Relaxed structures from a DFT study of Pd on Mo's site in free-standing monolayer 2H-MoSe2

They can include metastable forms and reference structures, such as a clean host or a free molecule. Learned potentials proposed many of the starting structures, and made any amorphous part.

A slab (Mo35PdSe72, charge +2, net moment 2 μB), relaxed in r2SCAN+rVV10:
108
Lattice="19.822 0 0 -9.911 17.1663 0 0 0 19" pbc="T T F"
Se 6.603 1.913 7.832
Se 9.911 1.911 7.822
Se 13.221 1.913 7.82
Se 16.543 1.904 7.831
Se -1.651 4.824 7.831
Se 1.664 4.823 7.831
Se 4.961 4.77 7.832
Se 8.262 4.764 7.827
Se 11.565 4.764 7.824
Se 14.868 4.766 7.825
Se -3.308 7.639 7.83
Se 3.309 7.641 7.83
Se 6.609 7.618 7.824
Se 9.913 7.614 7.823
Se 13.216 7.618 7.824
Se 0 7.656 7.83
Se -4.958 10.486 7.828
Se -1.657 10.5 7.828
Se 1.648 10.497 7.825
Se 4.95 10.479 7.819
Se 8.255 10.46 7.818
Se 11.57 10.463 7.823
Se -6.593 13.335 7.813
Se 3.293 13.347 7.818
Se 6.575 13.309 7.784
Se 9.916 13.298 7.807
Se -3.309 13.355 7.832
Se -0.007 13.357 7.823
Se 8.193 16.128 7.787
Se -4.962 16.211 7.828
Se -1.66 16.22 7.829
Se 1.647 16.218 7.821
Se 4.936 16.197 7.797
Se 3.293 1.915 7.858
Se 0.005 2.031 7.851
Se -8.295 16.189 7.889
Mo 8.233 14.206 9.448
Mo 6.597 0.007 9.491
Mo 9.91 0.009 9.483
Mo 13.221 0.003 9.475
Mo -1.648 2.931 9.5
Mo 1.657 2.948 9.518
Mo 4.958 2.87 9.499
Mo 8.262 2.859 9.488
Mo 11.566 2.857 9.482
Mo 14.877 2.858 9.483
Mo 3.319 5.74 9.495
Mo 6.611 5.718 9.489
Mo 9.914 5.713 9.485
Mo 13.218 5.714 9.486
Mo 16.508 5.731 9.492
Mo 0.006 5.759 9.499
Mo -1.656 8.596 9.49
Mo 1.654 8.597 9.49
Mo 4.963 8.582 9.486
Mo 8.259 8.565 9.483
Mo 11.565 8.565 9.485
Mo 14.859 8.58 9.488
Mo -3.311 11.446 9.488
Mo 3.305 11.443 9.481
Mo 6.603 11.428 9.476
Mo 9.909 11.408 9.478
Mo 13.211 11.435 9.488
Mo -0.003 11.453 9.486
Mo 11.571 14.215 9.49
Mo -4.966 14.308 9.492
Mo -1.655 14.312 9.486
Mo 1.649 14.31 9.479
Mo 4.958 14.299 9.468
Mo -6.59 17.148 9.507
Mo 6.576 17.132 9.464
Pd 0.217 0.281 9.57
Se 8.291 16.192 11.027
Se 9.916 1.908 11.146
Se 13.22 1.906 11.14
Se 16.533 1.887 11.135
Se 8.266 4.765 11.147
Se 11.565 4.761 11.145
Se 14.863 4.761 11.149
Se -3.312 7.642 11.15
Se 6.612 7.624 11.148
Se 9.912 7.616 11.145
Se 13.213 7.618 11.149
Se -4.959 10.485 11.148
Se -1.655 10.503 11.148
Se 1.653 10.505 11.146
Se 4.956 10.489 11.142
Se 8.253 10.466 11.14
Se 11.562 10.466 11.144
Se 6.591 13.331 11.145
Se 9.894 13.306 11.136
Se -3.304 13.354 11.145
Se 0 13.36 11.144
Se 3.302 13.353 11.133
Se -8.246 16.17 11.143
Se -1.651 16.219 11.144
Se 1.655 16.217 11.137
Se 4.947 16.196 11.138
Se 3.309 1.917 11.159
Se 6.614 1.912 11.152
Se 0.006 2.09 11.216
Se -1.659 4.829 11.165
Se 1.671 4.846 11.176
Se 4.968 4.777 11.157
Se 0 7.665 11.156
Se 3.313 7.651 11.151
Se -6.595 13.329 11.168
Se -4.943 16.205 11.164

A slab (Mo35PdSe72, charge +2), relaxed in r2SCAN+rVV10:
108
Lattice="19.822 0 0 -9.911 17.1663 0 0 0 19" pbc="T T F"
Se 8.004 16.066 7.662
Se 6.536 13.277 7.826
Se 4.852 16.187 7.825
Se 6.61 1.918 7.926
Se 9.907 1.914 7.895
Se 13.208 1.915 7.87
Se 16.548 1.917 7.855
Se -1.633 4.794 7.912
Se 1.668 4.777 7.935
Se 4.966 4.765 7.926
Se 8.263 4.77 7.902
Se 11.564 4.773 7.886
Se 14.87 4.772 7.883
Se -3.304 7.629 7.9
Se 0.003 7.629 7.913
Se 3.306 7.622 7.91
Se 6.612 7.622 7.895
Se 9.916 7.628 7.886
Se 13.215 7.63 7.886
Se -4.956 10.49 7.9
Se -1.658 10.486 7.902
Se 1.638 10.477 7.896
Se 4.938 10.465 7.881
Se 8.264 10.481 7.87
Se 11.568 10.491 7.884
Se -0.018 13.346 7.896
Se 3.259 13.325 7.864
Se -6.576 13.354 7.914
Se -3.303 13.353 7.913
Se 9.934 13.373 7.857
Se -4.939 16.221 7.935
Se -1.657 16.218 7.911
Se 1.621 16.21 7.881
Se 0.012 1.913 8.013
Se 3.31 1.91 7.982
Se -8.248 16.219 8.015
Mo 8.188 14.279 9.428
Mo 6.549 17.116 9.423
Mo 13.19 0.003 9.528
Mo 11.569 2.864 9.544
Mo 14.874 2.851 9.525
Mo 13.219 5.722 9.546
Mo 8.265 8.587 9.544
Mo 11.565 8.586 9.546
Mo 3.295 11.436 9.543
Mo 6.599 11.421 9.528
Mo 9.907 11.455 9.527
Mo 1.64 14.301 9.544
Mo 4.922 14.286 9.497
Mo 6.626 0.01 9.587
Mo 9.912 0.007 9.558
Mo -1.65 2.907 9.583
Mo 1.672 2.922 9.644
Mo 4.979 2.874 9.605
Mo 8.273 2.869 9.569
Mo 0.01 5.734 9.587
Mo 3.322 5.732 9.587
Mo 6.621 5.729 9.569
Mo 9.92 5.727 9.552
Mo 16.514 5.718 9.559
Mo -1.656 8.582 9.565
Mo 1.654 8.583 9.568
Mo 4.963 8.58 9.557
Mo 14.859 8.578 9.554
Mo -3.306 11.44 9.565
Mo -0.006 11.44 9.559
Mo 13.209 11.442 9.56
Mo -8.219 14.282 9.585
Mo -4.94 14.307 9.588
Mo -1.651 14.306 9.568
Mo -6.543 17.152 9.645
Pd 0.365 0.209 9.801
Se 8.256 16.211 11.031
Se 4.945 16.198 11.15
Se 16.522 1.846 11.161
Se 6.645 1.92 11.248
Se 9.932 1.915 11.218
Se 13.224 1.905 11.194
Se 14.86 4.748 11.203
Se -1.667 4.807 11.243
Se 4.985 4.794 11.248
Se 8.281 4.78 11.224
Se 11.571 4.77 11.207
Se -3.316 7.629 11.217
Se 6.624 7.643 11.218
Se 9.916 7.635 11.207
Se 13.208 7.625 11.21
Se -0.002 7.65 11.234
Se 3.318 7.651 11.231
Se -4.961 10.479 11.218
Se -1.654 10.489 11.224
Se 1.653 10.496 11.218
Se 4.955 10.494 11.205
Se 8.262 10.499 11.195
Se 11.543 10.494 11.204
Se -6.581 13.318 11.244
Se -3.286 13.338 11.235
Se 0.006 13.349 11.218
Se 3.3 13.349 11.192
Se 6.588 13.348 11.151
Se 9.861 13.383 11.164
Se -1.626 16.213 11.232
Se 1.655 16.21 11.205
Se 3.348 1.933 11.286
Se 0.006 2.07 11.337
Se 1.677 4.84 11.275
Se -8.114 16.136 11.338
Se -4.88 16.197 11.276

A slab (Mo35PdSe72, net moment 2 μB), relaxed in r2SCAN+rVV10:
108
Lattice="19.822 0 0 -9.911 17.1663 0 0 0 19" pbc="T T F"
Se 8.078 16.108 7.674
Se 3.273 13.333 7.848
Se 6.559 13.3 7.809
Se 4.886 16.195 7.809
Se 6.592 1.908 7.915
Se 9.899 1.908 7.88
Se 13.203 1.911 7.856
Se 16.532 1.935 7.851
Se -1.641 4.815 7.883
Se 1.653 4.778 7.92
Se 4.948 4.754 7.914
Se 8.251 4.763 7.888
Se 11.558 4.77 7.871
Se 14.868 4.781 7.87
Se -3.302 7.64 7.878
Se 0.003 7.636 7.897
Se 3.301 7.624 7.892
Se 6.603 7.618 7.88
Se 9.91 7.624 7.871
Se 13.215 7.629 7.87
Se -4.945 10.486 7.878
Se -1.651 10.491 7.881
Se 1.643 10.483 7.876
Se 4.941 10.472 7.862
Se 8.258 10.478 7.857
Se 11.575 10.484 7.87
Se -6.562 13.337 7.883
Se -0.01 13.347 7.876
Se 9.942 13.349 7.851
Se -3.296 13.35 7.897
Se -4.946 16.208 7.92
Se -1.657 16.213 7.893
Se 1.628 16.209 7.863
Se -0.025 1.91 8.026
Se 3.279 1.892 7.985
Se -8.269 16.189 8.027
Mo 8.215 14.27 9.418
Mo 6.555 17.144 9.417
Mo 9.912 -0.001 9.538
Mo 11.56 2.861 9.526
Mo 14.858 2.861 9.511
Mo -3.308 5.741 9.54
Mo 9.911 5.722 9.533
Mo 13.213 5.724 9.527
Mo -1.655 8.592 9.544
Mo 1.654 8.592 9.548
Mo 4.956 8.584 9.538
Mo 8.259 8.58 9.526
Mo 11.564 8.58 9.527
Mo 14.865 8.582 9.533
Mo -6.592 11.43 9.54
Mo -3.297 11.436 9.544
Mo -0.001 11.444 9.538
Mo 3.298 11.44 9.523
Mo 6.593 11.428 9.509
Mo 9.907 11.436 9.512
Mo -1.642 14.302 9.548
Mo 1.645 14.301 9.523
Mo 4.936 14.294 9.479
Mo 3.283 17.162 9.509
Mo 1.643 2.944 9.635
Mo 4.961 2.864 9.592
Mo 8.261 2.86 9.551
Mo -1.704 2.961 9.574
Mo 0.001 5.746 9.571
Mo 3.309 5.738 9.57
Mo 6.608 5.723 9.551
Mo -8.199 14.209 9.574
Mo -4.933 14.294 9.571
Mo -6.539 17.117 9.635
Mo -3.287 17.162 9.57
Pd 0.485 0.28 9.791
Se 8.333 16.254 10.989
Se 16.5 1.858 11.147
Se 6.604 13.364 11.134
Se 9.859 13.359 11.149
Se 4.966 16.202 11.134
Se 6.63 1.909 11.228
Se 9.924 1.908 11.196
Se 13.215 1.901 11.173
Se -1.678 4.837 11.242
Se 4.968 4.787 11.228
Se 8.269 4.774 11.202
Se 11.565 4.767 11.185
Se 14.858 4.76 11.181
Se -3.315 7.643 11.198
Se 6.615 7.64 11.196
Se 9.911 7.631 11.185
Se 13.209 7.626 11.187
Se -0.003 7.662 11.213
Se 3.313 7.657 11.211
Se -4.949 10.474 11.199
Se -1.646 10.493 11.203
Se 1.657 10.503 11.196
Se 4.955 10.5 11.184
Se 8.254 10.493 11.173
Se 11.552 10.486 11.181
Se -6.561 13.294 11.242
Se -3.277 13.333 11.213
Se 0.014 13.349 11.196
Se 3.31 13.355 11.168
Se -1.623 16.206 11.211
Se 1.66 16.207 11.184
Se 3.32 1.916 11.264
Se -0.031 2.092 11.326
Se 1.664 4.851 11.262
Se -8.115 16.093 11.326
Se -4.877 16.181 11.262

A slab (Mo35PdSe72), relaxed in r2SCAN+rVV10:
108
Lattice="19.822 0 0 -9.911 17.1663 0 0 0 19" pbc="T T F"
Se 8.086 16.108 7.673
Se 13.199 1.909 7.841
Se 16.53 1.936 7.83
Se 8.253 10.472 7.841
Se 3.272 13.333 7.835
Se 6.561 13.294 7.8
Se 9.941 13.338 7.827
Se 4.885 16.198 7.8
Se 6.597 1.91 7.905
Se 9.902 1.908 7.871
Se -1.638 4.802 7.882
Se 1.664 4.795 7.906
Se 4.954 4.758 7.905
Se 8.255 4.764 7.88
Se 11.56 4.77 7.861
Se 14.868 4.775 7.86
Se -3.303 7.634 7.87
Se 0.001 7.637 7.887
Se 3.303 7.629 7.883
Se 6.604 7.619 7.871
Se 9.913 7.623 7.861
Se 13.216 7.628 7.859
Se -4.951 10.488 7.869
Se -1.655 10.489 7.872
Se 1.64 10.483 7.867
Se 4.938 10.472 7.85
Se 11.571 10.484 7.86
Se -6.575 13.346 7.881
Se -3.299 13.349 7.887
Se -0.012 13.345 7.867
Se -4.932 16.21 7.905
Se -1.654 16.212 7.883
Se 1.628 16.206 7.851
Se 0.002 1.939 8.006
Se 3.286 1.898 7.98
Se -8.247 16.201 8.011
Mo 8.229 14.279 9.403
Mo 6.576 17.143 9.402
Mo 14.856 2.849 9.498
Mo 8.265 2.861 9.543
Mo 11.564 2.861 9.516
Mo -3.306 5.732 9.529
Mo 6.612 5.725 9.543
Mo 9.914 5.722 9.524
Mo 13.215 5.723 9.517
Mo -1.657 8.59 9.535
Mo 1.653 8.593 9.539
Mo 4.957 8.587 9.528
Mo 8.261 8.58 9.516
Mo 11.565 8.579 9.517
Mo 14.863 8.58 9.525
Mo -6.6 11.436 9.529
Mo -3.302 11.436 9.535
Mo -0.004 11.442 9.529
Mo 3.297 11.442 9.512
Mo 6.593 11.422 9.496
Mo 9.896 11.435 9.497
Mo -1.644 14.301 9.539
Mo 1.646 14.299 9.512
Mo 4.933 14.291 9.466
Mo 0.004 17.164 9.528
Mo 3.28 17.164 9.496
Mo 4.97 2.869 9.584
Mo 18.109 2.926 9.554
Mo 1.647 2.968 9.625
Mo 0.008 5.748 9.561
Mo 3.316 5.745 9.561
Mo 11.581 14.213 9.553
Mo -4.933 14.3 9.56
Mo -6.523 17.108 9.623
Mo -3.281 17.164 9.561
Pd 0.539 0.322 9.764
Se 8.366 16.269 10.926
Se 16.503 1.861 11.142
Se 6.609 13.362 11.115
Se 9.863 13.352 11.144
Se 4.969 16.206 11.115
Se 3.326 1.92 11.249
Se 6.636 1.911 11.22
Se 9.928 1.907 11.187
Se 13.215 1.897 11.164
Se -1.672 4.813 11.217
Se 4.974 4.79 11.22
Se 8.274 4.775 11.194
Se 11.568 4.766 11.176
Se 14.858 4.751 11.169
Se -3.315 7.635 11.188
Se 6.616 7.643 11.187
Se 9.913 7.632 11.176
Se 13.21 7.625 11.179
Se -0.005 7.661 11.204
Se 3.315 7.663 11.203
Se -4.957 10.478 11.188
Se -1.651 10.492 11.193
Se 1.656 10.505 11.186
Se 4.955 10.503 11.175
Se 8.25 10.491 11.164
Se 11.545 10.488 11.169
Se -6.583 13.312 11.217
Se -3.281 13.332 11.203
Se 0.013 13.348 11.186
Se 3.312 13.356 11.158
Se -1.619 16.206 11.202
Se 1.663 16.205 11.174
Se -0.01 2.117 11.327
Se 1.672 4.866 11.256
Se -8.097 16.103 11.32
Se -4.867 16.181 11.256

A slab (Mo35PdSe72, net moment 2 μB), relaxed in r2SCAN+rVV10:
108
Lattice="19.822 0 0 -9.911 17.1663 0 0 0 19" pbc="T T F"
Se 3.311 1.914 7.848
Se 6.614 1.906 7.843
Se 9.916 1.905 7.842
Se 13.223 1.905 7.844
Se 0.029 2.048 7.836
Se -1.656 4.83 7.829
Se 1.663 4.837 7.823
Se 4.962 4.774 7.843
Se 8.263 4.764 7.843
Se 11.568 4.762 7.844
Se 14.871 4.765 7.843
Se -3.307 7.646 7.842
Se 3.308 7.647 7.84
Se 6.608 7.623 7.841
Se 9.914 7.618 7.843
Se 13.22 7.621 7.842
Se 0 7.66 7.841
Se -4.953 10.489 7.84
Se -1.654 10.501 7.841
Se 1.648 10.499 7.84
Se 4.947 10.481 7.838
Se 8.252 10.467 7.845
Se 11.574 10.467 7.844
Se -6.603 13.337 7.828
Se 3.294 13.345 7.844
Se 6.578 13.314 7.82
Se 9.911 13.293 7.832
Se -3.308 13.353 7.846
Se -0.005 13.355 7.841
Se -4.955 16.204 7.83
Se -1.654 16.213 7.843
Se 1.647 16.211 7.844
Se 4.932 16.193 7.829
Se 16.54 1.899 7.863
Se 8.23 16.134 7.868
Se -8.313 16.216 7.928
Mo 3.347 0.002 9.502
Mo 9.909 0 9.5
Pd 19.403 0.303 9.5
Mo 4.967 2.867 9.501
Mo 8.266 2.857 9.5
Mo 11.569 2.854 9.501
Mo 14.873 2.859 9.501
Mo -1.633 2.958 9.501
Mo 1.716 2.971 9.501
Mo -3.307 5.742 9.501
Mo 3.312 5.748 9.501
Mo 6.611 5.72 9.501
Mo 9.915 5.714 9.501
Mo 13.222 5.715 9.501
Mo 0.001 5.76 9.501
Mo -4.956 8.585 9.501
Mo -1.654 8.6 9.501
Mo 1.655 8.599 9.501
Mo 4.957 8.583 9.5
Mo 8.258 8.565 9.5
Mo 11.569 8.565 9.501
Mo -6.595 11.435 9.501
Mo -3.306 11.444 9.501
Mo 3.3 11.438 9.5
Mo 6.588 11.427 9.5
Mo 9.915 11.406 9.5
Mo -0.003 11.451 9.501
Mo 8.241 14.163 9.5
Mo 11.556 14.211 9.498
Mo -4.964 14.306 9.5
Mo -1.653 14.307 9.5
Mo 1.645 14.304 9.5
Mo 4.947 14.294 9.5
Mo 6.566 17.107 9.5
Mo -3.306 17.163 9.5
Mo 3.303 17.161 9.501
Se 16.54 1.898 11.139
Se 8.231 16.133 11.132
Se -8.311 16.218 11.073
Se 3.312 1.914 11.155
Se 6.614 1.906 11.158
Se 9.915 1.905 11.159
Se 13.223 1.904 11.158
Se 0.029 2.048 11.166
Se -1.656 4.83 11.173
Se 1.664 4.837 11.179
Se 4.962 4.774 11.158
Se 8.263 4.764 11.158
Se 11.568 4.762 11.157
Se 14.871 4.765 11.159
Se -3.306 7.646 11.16
Se 3.309 7.647 11.162
Se 6.608 7.623 11.16
Se 9.914 7.618 11.158
Se 13.22 7.621 11.16
Se 0 7.66 11.16
Se -4.953 10.489 11.162
Se -1.654 10.502 11.161
Se 1.648 10.5 11.161
Se 4.947 10.481 11.162
Se 8.252 10.467 11.155
Se 11.574 10.467 11.157
Se -6.605 13.339 11.172
Se 3.294 13.345 11.156
Se 6.578 13.314 11.18
Se 9.912 13.294 11.166
Se -3.308 13.353 11.155
Se -0.005 13.355 11.16
Se -4.953 16.204 11.17
Se -1.655 16.213 11.158
Se 1.647 16.211 11.157
Se 4.932 16.192 11.171

A slab (Mo35PdSe72, net moment 4 μB), relaxed in r2SCAN+rVV10:
108
Lattice="19.822 0 0 -9.911 17.1663 0 0 0 19" pbc="T T F"
Se 6.616 1.909 7.843
Se 9.913 1.908 7.841
Se 13.212 1.905 7.844
Se -0.014 1.989 7.847
Se -1.654 4.82 7.821
Se 1.658 4.807 7.83
Se 4.962 4.775 7.843
Se 8.263 4.77 7.843
Se 11.564 4.768 7.843
Se 14.865 4.77 7.843
Se -3.307 7.639 7.841
Se 0.001 7.648 7.841
Se 3.306 7.638 7.84
Se 6.61 7.63 7.841
Se 9.912 7.63 7.843
Se 13.213 7.628 7.841
Se -4.949 10.482 7.841
Se -1.649 10.492 7.839
Se 1.649 10.492 7.839
Se 4.948 10.483 7.84
Se 8.256 10.489 7.843
Se 11.564 10.487 7.843
Se -6.564 13.324 7.822
Se -3.287 13.343 7.841
Se 0 13.348 7.839
Se 3.287 13.342 7.843
Se 6.565 13.327 7.817
Se -8.193 16.158 7.845
Se -4.918 16.198 7.83
Se -1.643 16.21 7.84
Se 1.642 16.209 7.841
Se 4.913 16.188 7.817
Se 3.315 1.913 7.85
Se 16.524 1.9 7.858
Se 9.908 13.359 7.858
Se 8.226 16.194 7.901
Mo 9.911 0.001 9.5
Pd 0.336 0.191 9.497
Mo 1.68 2.932 9.499
Mo 4.968 2.868 9.499
Mo 8.265 2.862 9.5
Mo 11.562 2.86 9.5
Mo 14.86 2.864 9.5
Mo -1.678 2.958 9.5
Mo -3.305 5.736 9.5
Mo 0 5.746 9.5
Mo 3.308 5.737 9.5
Mo 6.611 5.726 9.5
Mo 9.913 5.723 9.5
Mo 13.215 5.724 9.5
Mo -1.653 8.591 9.5
Mo 1.654 8.591 9.5
Mo 4.956 8.582 9.5
Mo 8.258 8.583 9.5
Mo 11.565 8.582 9.5
Mo 14.865 8.582 9.5
Mo -6.595 11.435 9.5
Mo -3.297 11.438 9.5
Mo -0.001 11.443 9.5
Mo 3.296 11.437 9.5
Mo 6.592 11.436 9.5
Mo 9.91 11.436 9.5
Mo -8.189 14.235 9.499
Mo 8.183 14.232 9.5
Mo -4.935 14.293 9.5
Mo -1.643 14.303 9.5
Mo 1.642 14.302 9.5
Mo 4.937 14.295 9.5
Mo 6.505 17.135 9.5
Mo -6.531 17.153 9.499
Mo -3.288 17.161 9.5
Mo 3.29 17.156 9.5
Se 3.315 1.913 11.148
Se 16.524 1.9 11.142
Se 9.908 13.359 11.142
Se 8.227 16.194 11.098
Se 6.616 1.909 11.156
Se 9.913 1.908 11.158
Se 13.212 1.905 11.157
Se -0.014 1.987 11.15
Se -1.654 4.82 11.178
Se 1.658 4.806 11.169
Se 4.961 4.774 11.156
Se 8.263 4.77 11.157
Se 11.564 4.768 11.156
Se 14.865 4.77 11.157
Se -3.307 7.639 11.159
Se 0.001 7.648 11.159
Se 3.306 7.638 11.159
Se 6.61 7.63 11.158
Se 9.912 7.63 11.157
Se 13.213 7.628 11.159
Se -4.949 10.482 11.159
Se -1.649 10.492 11.161
Se 1.649 10.492 11.161
Se 4.948 10.483 11.16
Se 8.256 10.489 11.156
Se 11.564 10.487 11.157
Se -6.564 13.324 11.178
Se -3.287 13.343 11.159
Se 0 13.348 11.161
Se 3.288 13.342 11.157
Se 6.566 13.328 11.182
Se -8.195 16.16 11.152
Se -4.919 16.198 11.17
Se -1.643 16.21 11.16
Se 1.642 16.209 11.16
Se 4.914 16.188 11.183

A slab (Mo35PdSe72, charge +1, net moment 3 μB), relaxed in r2SCAN+rVV10:
108
Lattice="19.822 0 0 -9.911 17.1663 0 0 0 19" pbc="T T F"
Se 6.604 1.907 7.841
Se 9.905 1.908 7.839
Se 13.201 1.91 7.84
Se 16.497 1.919 7.842
Se -0.034 1.999 7.848
Se -1.664 4.823 7.821
Se 1.653 4.807 7.83
Se 4.955 4.765 7.841
Se 8.255 4.765 7.842
Se 11.555 4.768 7.841
Se 14.854 4.778 7.84
Se -3.31 7.641 7.839
Se 0.001 7.648 7.841
Se 3.307 7.636 7.841
Se 6.606 7.623 7.839
Se 9.907 7.622 7.841
Se 13.209 7.626 7.839
Se -4.948 10.479 7.84
Se -1.647 10.493 7.84
Se 1.655 10.495 7.839
Se 4.956 10.488 7.84
Se 8.255 10.477 7.841
Se 11.566 10.474 7.841
Se -6.566 13.313 7.823
Se -3.288 13.342 7.842
Se 6.594 13.341 7.824
Se 9.911 13.326 7.843
Se 0.006 13.352 7.84
Se 3.304 13.351 7.844
Se -8.197 16.136 7.85
Se -4.922 16.193 7.831
Se -1.644 16.211 7.842
Se 1.65 16.214 7.84
Se 4.94 16.205 7.823
Se 3.292 1.9 7.856
Se 8.263 16.214 7.893
Mo 9.912 0.003 9.5
Mo 13.211 -0.001 9.499
Mo 16.451 0.01 9.497
Pd 0.373 0.216 9.502
Mo 1.635 2.926 9.5
Mo 4.953 2.859 9.5
Mo 8.254 2.858 9.5
Mo 11.552 2.861 9.499
Mo 14.847 2.872 9.499
Mo 18.107 2.952 9.499
Mo -3.314 5.74 9.499
Mo -0.003 5.742 9.499
Mo 3.306 5.729 9.5
Mo 6.603 5.719 9.5
Mo 9.905 5.718 9.5
Mo 13.206 5.724 9.5
Mo -1.655 8.59 9.5
Mo 1.655 8.591 9.499
Mo 4.959 8.582 9.499
Mo 8.255 8.573 9.5
Mo 11.561 8.574 9.5
Mo 14.862 8.58 9.5
Mo -6.597 11.426 9.501
Mo -3.298 11.437 9.501
Mo 0.004 11.446 9.5
Mo 3.306 11.442 9.499
Mo 6.605 11.441 9.499
Mo 9.911 11.421 9.5
Mo 8.235 14.241 9.498
Mo 11.61 14.204 9.501
Mo -4.939 14.292 9.501
Mo -1.643 14.303 9.5
Mo 1.652 14.308 9.499
Mo 4.961 14.308 9.498
Mo -6.559 17.119 9.501
Mo -3.297 17.164 9.501
Se 3.292 1.9 11.145
Se 8.266 16.216 11.1
Se 6.605 1.907 11.159
Se 9.906 1.908 11.16
Se 13.202 1.91 11.157
Se 16.497 1.918 11.154
Se -0.034 2.001 11.152
Se -1.664 4.823 11.177
Se 1.653 4.807 11.169
Se 4.954 4.766 11.159
Se 8.255 4.765 11.158
Se 11.555 4.767 11.158
Se 14.854 4.778 11.158
Se -3.309 7.641 11.16
Se 0.001 7.647 11.158
Se 3.307 7.637 11.158
Se 6.605 7.624 11.16
Se 9.907 7.622 11.159
Se 13.209 7.626 11.16
Se -4.948 10.478 11.161
Se -1.646 10.493 11.16
Se 1.656 10.495 11.16
Se 4.956 10.488 11.158
Se 8.255 10.477 11.158
Se 11.565 10.474 11.159
Se -6.566 13.313 11.179
Se -3.287 13.342 11.159
Se 6.594 13.342 11.173
Se 9.909 13.327 11.156
Se 0.007 13.352 11.16
Se 3.305 13.351 11.154
Se -8.196 16.136 11.152
Se -4.921 16.194 11.171
Se -1.643 16.211 11.159
Se 1.651 16.214 11.158
Se 4.941 16.205 11.173

A slab (Mo35PdSe72, charge +1, net moment 1 μB), relaxed in r2SCAN+rVV10:
108
Lattice="19.822 0 0 -9.911 17.1663 0 0 0 19" pbc="T T F"
Se 8.058 16.068 7.653
Se 13.218 1.91 7.846
Se 16.571 1.917 7.841
Se 8.256 10.464 7.842
Se 3.265 13.331 7.837
Se 6.549 13.278 7.793
Se 9.935 13.325 7.827
Se 4.876 16.187 7.8
Se 6.599 1.915 7.907
Se 9.907 1.91 7.873
Se -1.631 4.815 7.892
Se 1.672 4.809 7.912
Se 4.961 4.764 7.906
Se 8.26 4.763 7.881
Se 11.568 4.765 7.863
Se 14.878 4.766 7.859
Se -3.302 7.638 7.873
Se 0.003 7.647 7.887
Se 3.306 7.634 7.885
Se 6.608 7.616 7.872
Se 9.917 7.616 7.861
Se 13.221 7.621 7.86
Se -4.955 10.491 7.872
Se -1.661 10.497 7.875
Se 1.637 10.488 7.869
Se 4.936 10.467 7.851
Se 11.576 10.475 7.858
Se -6.588 13.354 7.878
Se -3.313 13.361 7.891
Se -0.021 13.352 7.869
Se -4.966 16.224 7.912
Se -1.667 16.22 7.888
Se 1.625 16.211 7.856
Se 3.293 1.914 7.97
Se 0.026 1.987 7.976
Se -8.32 16.226 8.018
Mo 8.214 14.237 9.407
Mo 6.588 17.098 9.393
Mo 9.91 0.004 9.532
Mo 13.199 -0.001 9.5
Mo 14.884 2.844 9.5
Mo 8.27 2.862 9.546
Mo 11.574 2.857 9.519
Mo -3.308 5.731 9.533
Mo 6.618 5.724 9.546
Mo 9.921 5.718 9.526
Mo 13.224 5.714 9.52
Mo -1.657 8.595 9.539
Mo 1.653 8.597 9.542
Mo 4.96 8.586 9.531
Mo 8.264 8.574 9.517
Mo 11.569 8.572 9.518
Mo 14.862 8.581 9.527
Mo -3.31 11.444 9.537
Mo -0.008 11.449 9.531
Mo 3.296 11.441 9.514
Mo 6.593 11.416 9.498
Mo 9.904 11.424 9.499
Mo 13.214 11.439 9.531
Mo -1.655 14.309 9.542
Mo 1.641 14.303 9.515
Mo 4.933 14.285 9.467
Mo 6.61 0.006 9.564
Mo -1.638 2.93 9.564
Mo 4.97 2.875 9.586
Mo 1.666 2.967 9.629
Mo 0.013 5.762 9.566
Mo 3.324 5.751 9.565
Mo 11.575 14.228 9.554
Mo -4.958 14.31 9.561
Mo -6.568 17.144 9.619
Pd 0.387 0.341 9.772
Se 8.32 16.213 10.977
Se 16.542 1.84 11.129
Se 6.596 13.345 11.126
Se 9.858 13.334 11.144
Se 4.969 16.197 11.116
Se 6.636 1.915 11.224
Se 9.933 1.909 11.192
Se 13.234 1.898 11.167
Se 14.868 4.743 11.175
Se -1.668 4.833 11.218
Se 4.981 4.795 11.226
Se 8.28 4.774 11.198
Se 11.575 4.762 11.18
Se -3.316 7.64 11.191
Se 6.621 7.641 11.191
Se 9.918 7.626 11.179
Se 13.213 7.618 11.181
Se -0.003 7.673 11.211
Se 3.319 7.668 11.208
Se -4.962 10.481 11.19
Se -1.656 10.5 11.196
Se 1.653 10.509 11.19
Se 4.954 10.498 11.178
Se 8.254 10.483 11.165
Se 11.55 10.479 11.173
Se -6.595 13.318 11.223
Se -3.297 13.344 11.204
Se 0.005 13.355 11.189
Se 3.306 13.354 11.16
Se -4.908 16.197 11.25
Se -1.635 16.213 11.205
Se 1.66 16.209 11.176
Se 3.333 1.931 11.26
Se 0.008 2.15 11.347
Se 1.682 4.878 11.259
Se -8.176 16.138 11.288
